Relaxed crystal structures

CrOs3 (Pm-3m), relaxed in r2SCAN:
{"group": "Pm-3m", "cell": {"a": 3.798}, "sites": [["Cr", "1a", 0, 0, 0], ["Os", "3c", 0, 0.5, 0.5]]}
